Relaxed structures: I4/mmm In(110) on F-43m GaSb(100)

13 cells of In(110) on 8 of GaSb(100), with [1-1-5] along [001]; the film is strained by +2.5% and +1.5% in the plane and −3.4% along its normal. The learned potential PET-MAD placed the film on the substrate, for up to three pairs of terminations. DFT then relaxed up to 6 Å on each side of the interface, with the rest of the substrate held and the rest of the film rigid, and the same atoms of each slab alone.

The interface (Ga64In65Sb64), relaxed in r2SCAN+rVV10:
193
Lattice="8.6404 8.6404 0 -8.6404 8.6404 0 0 0 50.4" pbc="T T F"
Sb 2.071 4.321 7.509
Sb -2.249 8.641 7.509
Sb 6.391 8.641 7.509
Sb 2.071 12.961 7.509
Ga 2.164 2.728 9.494
Ga 2.168 5.904 9.497
Ga -2.156 7.048 9.494
Ga 6.484 7.048 9.494
Ga -2.153 10.225 9.497
Ga 6.488 10.225 9.497
Ga 2.164 11.368 9.494
Ga 2.168 14.545 9.497
Sb 0.003 2.159 10.918
Sb -4.317 6.479 10.918
Sb 0.004 6.491 10.914
Sb 4.323 6.479 10.918
Sb -4.316 10.811 10.914
Sb 0.003 10.799 10.918
Sb 4.325 10.811 10.914
Sb 0.005 15.131 10.914
Ga -4.298 4.324 12.47
Ga -0.023 4.326 12.459
Ga -8.618 8.645 12.47
Ga -4.343 8.646 12.459
Ga 0.022 8.645 12.47
Ga 4.297 8.646 12.459
Ga -4.298 12.965 12.47
Ga -0.023 12.966 12.459
Sb -2.16 4.32 13.998
Sb 2.16 4.32 13.998
Sb -6.48 8.64 13.998
Sb -2.16 8.64 13.998
Sb 2.16 8.64 13.998
Sb 6.48 8.64 13.998
Sb -2.16 12.961 13.998
Sb 2.16 12.961 13.998
Ga -2.16 2.16 15.526
Ga 2.16 2.16 15.526
Ga -6.48 6.48 15.526
Ga -2.16 6.48 15.526
Ga 2.16 6.48 15.526
Ga 6.48 6.48 15.526
Ga -2.16 10.8 15.526
Ga 2.16 10.8 15.526
Sb 0 2.16 17.053
Sb -4.32 6.48 17.053
Sb 0 6.48 17.053
Sb 4.32 6.48 17.053
Sb -4.32 10.8 17.053
Sb 0 10.801 17.053
Sb 4.32 10.801 17.053
Sb 0 15.121 17.053
Ga 0 0 18.581
Ga -4.32 4.32 18.581
Ga 0 4.32 18.581
Ga 4.32 4.32 18.581
Ga -4.32 8.64 18.581
Ga 0 8.64 18.581
Ga 4.32 8.64 18.581
Ga 0 12.961 18.581
Sb -2.16 4.32 20.108
Sb 2.16 4.32 20.108
Sb -6.48 8.64 20.108
Sb -2.16 8.64 20.108
Sb 2.16 8.64 20.108
Sb 6.48 8.64 20.108
Sb -2.16 12.961 20.108
Sb 2.16 12.961 20.108
Ga -2.16 2.16 21.636
Ga 2.16 2.16 21.636
Ga -6.48 6.48 21.636
Ga -2.16 6.48 21.636
Ga 2.16 6.48 21.636
Ga 6.48 6.48 21.636
Ga -2.16 10.8 21.636
Ga 2.16 10.8 21.636
Sb 0 2.16 23.163
Sb -4.32 6.48 23.163
Sb 0 6.48 23.163
Sb 4.32 6.48 23.163
Sb -4.32 10.8 23.163
Sb 0 10.801 23.163
Sb 4.32 10.801 23.163
Sb 0 15.121 23.163
Ga 0 0 24.69
Ga -4.32 4.32 24.69
Ga 0 4.32 24.69
Ga 4.32 4.32 24.69
Ga -4.32 8.64 24.69
Ga 0 8.64 24.69
Ga 4.32 8.64 24.69
Ga 0 12.961 24.69
Sb -2.16 4.32 26.218
Sb 2.16 4.32 26.218
Sb -6.48 8.64 26.218
Sb -2.16 8.64 26.218
Sb 2.16 8.64 26.218
Sb 6.48 8.64 26.218
Sb -2.16 12.961 26.218
Sb 2.16 12.961 26.218
Ga -2.11 2.159 27.727
Ga 2.098 2.163 27.718
Ga -2.208 10.803 27.712
Ga 2.188 10.8 27.729
Ga -2.127 6.477 27.756
Ga 2.152 6.484 27.779
Ga -2.156 15.115 27.777
Ga 2.141 15.121 27.766
Sb -4.389 10.798 29.194
Sb -0.022 10.755 29.164
Sb 4.38 10.795 29.223
Sb -0.001 2.163 29.321
Sb -4.303 6.492 29.256
Sb -0.004 6.521 29.346
Sb 4.318 6.451 29.32
Sb -0.002 15.098 29.349
Ga 4.238 4.247 30.829
Ga -4.306 4.324 30.777
Ga -4.236 8.667 30.759
Ga 4.27 8.658 30.789
Ga -0.069 12.85 30.77
Ga 0.03 4.34 30.872
Ga 8.629 8.64 30.9
Ga -0.086 8.713 30.878
In 2.181 12.133 32.181
Sb -6.377 8.312 32.325
Sb 2.143 9.152 32.275
In -2.276 9.507 32.328
Sb -2.195 12.449 32.332
Sb -2.188 4.492 32.431
In 6.397 8.548 32.444
In 2.154 4.325 32.492
In -0.354 2.295 33.554
In -5.031 5.853 33.564
In -1.32 7.045 33.642
In 4.724 10.751 33.765
In 5.229 6.164 33.899
In 2.016 6.801 34
In -5.801 10.565 34.033
In 0.013 15.893 34.111
In 0.194 12.837 34.178
In -3.207 9.617 35.268
In 6.568 9.03 35.837
In 0.816 4.191 35.921
In -4.548 12.722 35.871
In -2.373 3.732 35.956
In 2.735 11.493 35.985
In -3.388 6.716 36.082
In -0.542 10.687 36.114
In 3.472 8.262 36.174
In 0.068 7.454 36.284
In -7.434 9.362 36.259
In 2.011 14.753 36.269
In -1.533 14.152 36.356
In -0.689 2.181 38.38
In 2.634 2.846 38.38
In -4.677 4.84 38.38
In -1.354 5.505 38.38
In 1.969 6.169 38.38
In 5.293 6.834 38.38
In -5.342 8.163 38.38
In -2.018 8.828 38.38
In 1.305 9.492 38.38
In 4.628 10.157 38.38
In -2.683 12.151 38.38
In 0.64 12.816 38.38
In -0.025 16.139 38.38
In -2.682 3.504 40.637
In 0.641 4.168 40.637
In 3.964 4.833 40.637
In -3.347 6.827 40.637
In -0.024 7.491 40.637
In 3.3 8.156 40.637
In 6.623 8.821 40.637
In -7.335 9.485 40.637
In -4.011 10.15 40.637
In -0.688 10.815 40.637
In 2.635 11.479 40.637
In -1.353 14.138 40.637
In 1.97 14.803 40.637
In -0.688 2.18 42.917
In 2.635 2.845 42.917
In -4.676 4.839 42.917
In -1.353 5.503 42.917
In 1.971 6.168 42.917
In 5.294 6.833 42.917
In -5.341 8.162 42.917
In -2.017 8.827 42.917
In 1.306 9.491 42.917
In 4.629 10.156 42.917
In -2.682 12.15 42.917
In 0.641 12.815 42.917
In -0.023 16.138 42.917

The strained slab of I4/mmm In(110) alone (In65), relaxed in r2SCAN+rVV10:
65
Lattice="8.6404 8.6404 0 -8.6404 8.6404 0 0 0 22.4" pbc="T T F"
In 1.238 9.436 6.649
In -0.762 2.074 6.681
In 2.529 2.787 6.686
In -4.699 4.787 6.668
In -1.462 5.434 6.688
In 1.872 6.109 6.679
In 5.232 6.745 6.67
In -5.412 8.125 6.685
In -2.101 8.784 6.676
In 4.573 10.051 6.679
In -2.767 12.081 6.676
In 0.626 12.748 6.677
In -0.063 16.038 6.691
In -0.099 7.445 8.947
In -0.745 10.756 8.947
In 2.59 11.401 8.95
In -2.75 3.404 8.958
In 0.551 4.112 8.955
In 3.887 4.769 8.955
In -3.413 6.769 8.97
In 3.229 8.08 8.955
In 6.564 8.717 8.956
In -7.406 9.419 8.963
In -4.079 10.094 8.962
In -1.412 14.048 8.952
In 1.932 14.727 8.96
In -0.74 2.12 11.213
In 2.583 2.785 11.213
In -4.728 4.779 11.213
In -1.405 5.443 11.213
In 1.918 6.108 11.213
In 5.242 6.773 11.213
In -5.393 8.102 11.213
In -2.069 8.766 11.213
In 1.254 9.431 11.213
In 4.577 10.096 11.213
In -2.734 12.09 11.213
In 0.589 12.754 11.213
In -0.076 16.078 11.213
In -2.733 3.442 13.471
In 0.59 4.107 13.471
In 3.913 4.771 13.471
In -3.398 6.765 13.471
In -0.074 7.43 13.471
In 3.249 8.095 13.471
In 6.572 8.759 13.471
In -7.386 9.424 13.471
In -4.062 10.088 13.471
In -0.739 10.753 13.471
In 2.584 11.418 13.471
In -1.404 14.076 13.471
In 1.919 14.741 13.471
In -0.739 2.119 15.751
In 2.584 2.784 15.751
In -4.727 4.777 15.751
In -1.404 5.442 15.751
In 1.92 6.107 15.751
In 5.243 6.771 15.751
In -5.392 8.101 15.751
In -2.068 8.765 15.751
In 1.255 9.43 15.751
In 4.578 10.095 15.751
In -2.733 12.089 15.751
In 0.59 12.753 15.751
In -0.074 16.076 15.751

The interface (Ga64In65Sb64), relaxed in r2SCAN+rVV10:
193
Lattice="8.6404 8.6404 0 -8.6404 8.6404 0 0 0 48" pbc="T T F"
Ga -4.312 4.32 7.203
Ga -8.632 8.64 7.203
Ga 0.008 8.64 7.203
Ga -4.312 12.96 7.203
Sb -1.821 4.32 7.319
Sb 1.836 4.323 7.323
Sb -6.141 8.64 7.319
Sb -2.484 8.643 7.323
Sb 2.5 8.64 7.319
Sb 6.156 8.643 7.323
Sb -1.82 12.96 7.319
Sb 1.836 12.963 7.323
Ga -2.161 2.16 8.928
Ga 2.159 2.159 8.926
Ga -6.481 6.48 8.928
Ga -2.162 6.48 8.926
Ga 2.159 6.48 8.928
Ga 6.479 6.48 8.926
Ga -2.161 10.801 8.928
Ga 2.159 10.8 8.926
Sb 0 2.151 10.5
Sb -4.32 6.472 10.5
Sb -0.001 6.491 10.499
Sb 4.321 6.472 10.5
Sb -4.321 10.811 10.499
Sb 0 10.792 10.5
Sb 4.319 10.811 10.499
Sb -0.001 15.131 10.499
Ga 0 0 12.019
Ga -4.32 4.32 12.019
Ga 0 4.32 12.019
Ga 4.32 4.32 12.019
Ga -4.32 8.64 12.019
Ga 0 8.64 12.019
Ga 4.32 8.64 12.019
Ga 0 12.961 12.019
Sb -2.16 4.32 13.546
Sb 2.16 4.32 13.546
Sb -6.48 8.64 13.546
Sb -2.16 8.64 13.546
Sb 2.16 8.64 13.546
Sb 6.48 8.64 13.546
Sb -2.16 12.961 13.546
Sb 2.16 12.961 13.546
Ga -2.16 2.16 15.074
Ga 2.16 2.16 15.074
Ga -6.48 6.48 15.074
Ga -2.16 6.48 15.074
Ga 2.16 6.48 15.074
Ga 6.48 6.48 15.074
Ga -2.16 10.8 15.074
Ga 2.16 10.8 15.074
Sb 0 2.16 16.601
Sb -4.32 6.48 16.601
Sb 0 6.48 16.601
Sb 4.32 6.48 16.601
Sb -4.32 10.8 16.601
Sb 0 10.801 16.601
Sb 4.32 10.801 16.601
Sb 0 15.121 16.601
Ga 0 0 18.128
Ga -4.32 4.32 18.128
Ga 0 4.32 18.128
Ga 4.32 4.32 18.128
Ga -4.32 8.64 18.128
Ga 0 8.64 18.128
Ga 4.32 8.64 18.128
Ga 0 12.961 18.128
Sb -2.16 4.32 19.656
Sb 2.16 4.32 19.656
Sb -6.48 8.64 19.656
Sb -2.16 8.64 19.656
Sb 2.16 8.64 19.656
Sb 6.48 8.64 19.656
Sb -2.16 12.961 19.656
Sb 2.16 12.961 19.656
Ga -2.16 2.16 21.183
Ga 2.16 2.16 21.183
Ga -6.48 6.48 21.183
Ga -2.16 6.48 21.183
Ga 2.16 6.48 21.183
Ga 6.48 6.48 21.183
Ga -2.16 10.8 21.183
Ga 2.16 10.8 21.183
Sb 0 2.16 22.711
Sb -4.32 6.48 22.711
Sb 0 6.48 22.711
Sb 4.32 6.48 22.711
Sb -4.32 10.8 22.711
Sb 0 10.801 22.711
Sb 4.32 10.801 22.711
Sb 0 15.121 22.711
Ga 0 0 24.238
Ga -4.32 4.32 24.238
Ga 0 4.32 24.238
Ga 4.32 4.32 24.238
Ga -4.32 8.64 24.238
Ga 0 8.64 24.238
Ga 4.32 8.64 24.238
Ga 0 12.961 24.238
Sb 2.145 4.307 25.741
Sb 6.465 8.695 25.731
Sb -2.144 12.966 25.748
Sb -2.158 4.337 25.785
Sb -6.462 8.602 25.763
Sb -2.166 8.603 25.77
Sb 2.166 8.658 25.786
Sb 2.154 12.948 25.778
Ga 2.135 2.138 27.244
Ga 6.503 6.538 27.202
Ga -2.193 10.783 27.246
Ga -6.41 6.456 27.326
Ga 2.174 6.457 27.263
Ga 6.383 10.818 27.308
Ga -2.09 6.47 27.371
Ga 2.063 10.815 27.357
Sb -0.046 2.059 28.731
Sb 4.369 6.355 28.732
Sb 0.004 15.142 28.745
Sb -4.337 10.963 28.776
Sb -4.268 6.384 28.93
Sb 0.097 6.657 28.934
Sb -0.108 10.589 28.924
Sb 4.231 10.899 28.901
Ga 0.32 4.283 30.051
Ga 4.097 8.551 30.124
Ga -4.146 8.734 30.149
Ga -0.609 12.932 30.061
In -3.252 13.03 30.648
In 8.579 8.599 30.683
In 1.846 7.522 31.439
In 2.592 3.923 31.463
In -1.929 9.756 31.495
In -1.497 6.672 31.645
In 1.323 10.594 31.672
In -4.902 5.842 31.774
In 4.588 11.399 31.797
In -6.141 9.187 31.898
In 6.014 8.244 31.971
In -1.114 3.554 32.211
In 0.8 13.735 32.196
In 4.146 5.91 33.48
In 0.948 5.564 33.844
In -3.74 8.166 33.839
In -4.172 11.332 33.753
In -1.033 11.71 33.846
In 3.451 9.093 33.911
In 1.198 2.321 33.978
In -0.083 8.601 33.958
In -1.432 14.976 33.959
In -2.883 5.052 34.095
In -6.954 7.333 34.138
In 2.643 12.345 34.138
In 6.678 10.04 34.23
In -0.77 3.356 36.294
In 2.553 4.021 36.294
In -4.758 6.015 36.294
In -1.435 6.679 36.294
In 1.888 7.344 36.294
In 5.212 8.009 36.294
In 8.535 8.673 36.294
In -5.423 9.338 36.294
In -2.099 10.003 36.294
In 1.224 10.667 36.294
In 4.547 11.332 36.294
In -2.764 13.326 36.294
In 0.559 13.991 36.294
In 1.225 2.02 38.552
In -2.763 4.678 38.552
In 0.56 5.343 38.552
In 3.884 6.008 38.552
In -6.751 7.337 38.552
In -3.428 8.002 38.552
In -0.104 8.666 38.552
In 3.219 9.331 38.552
In 6.542 9.995 38.552
In -4.092 11.325 38.552
In -0.769 11.989 38.552
In 2.554 12.654 38.552
In -1.434 15.313 38.552
In -0.769 3.355 40.832
In 2.554 4.02 40.832
In -4.757 6.014 40.832
In -1.434 6.678 40.832
In 1.89 7.343 40.832
In 5.213 8.008 40.832
In 8.536 8.672 40.832
In -5.422 9.337 40.832
In -2.098 10.002 40.832
In 1.225 10.666 40.832
In 4.548 11.331 40.832
In -2.763 13.325 40.832
In 0.56 13.989 40.832
